Relaxed crystal structures

MnGaAl (P4/nmm), relaxed in r2SCAN:
{"group": "P4/nmm", "origin": 2, "cell": {"a": 3.144, "c": 8.826}, "sites": [["Mn", "2c", 0.25, 0.25, 0.7516], ["Al", "2c", 0.25, 0.25, 0.0888], ["Ga", "2c", 0.25, 0.25, 0.411]]}
